Relaxed surfaces of SiC (R3m)

Miller indices refer to the conventional cell with roughly a = 3.1 Å, c = 30.2 Å. A slab's termination, or an adsorbate's site, needn't be the most stable one. Unless it was free, the lattice is the bulk crystal's, which may come from another functional.

A (10-14) slab (20 C and 20 Si atoms), relaxed in r2SCAN with the first 16 atoms held:
40
Lattice="3.0776 0 0 0 10.6862 0 0 0 26.4991" pbc="T T F"
Si 0 0.002 11.049
Si 1.539 8.013 11.051
C 0 4.75 11.259
Si 0 2.969 11.887
C 0 7.713 12.098
Si 0 5.931 12.727
C 0 -0.001 12.934
C 1.539 2.675 12.933
Si 1.539 0.888 13.563
Si 0 8.899 13.564
C 1.539 5.637 13.773
Si 1.539 3.855 14.401
C 1.539 8.6 14.612
Si 1.539 6.818 15.24
C 1.539 0.885 15.448
C 0 3.561 15.447
Si 0 1.775 7.26
Si 0 4.22 7.671
C 1.539 0.934 7.864
C 0 8.889 8.007
Si 1.539 9.746 8.444
Si 0 7.227 8.596
C 1.539 3.847 8.787
Si 1.539 2.122 9.448
C 1.539 6.786 9.567
Si 1.539 5.038 10.212
C 0 1.777 10.443
C 1.539 9.819 10.417
Si 1.539 9.798 15.998
Si 0 1.771 16.061
C 0 6.516 16.368
C 0 9.512 16.944
Si 0 4.712 16.999
Si 0 7.807 17.768
C 1.539 4.253 17.884
C 0 1.591 18.146
Si 1.539 2.593 18.378
Si 0 10.406 18.584
C 1.539 8.235 18.746
C 1.539 9.549 19.173
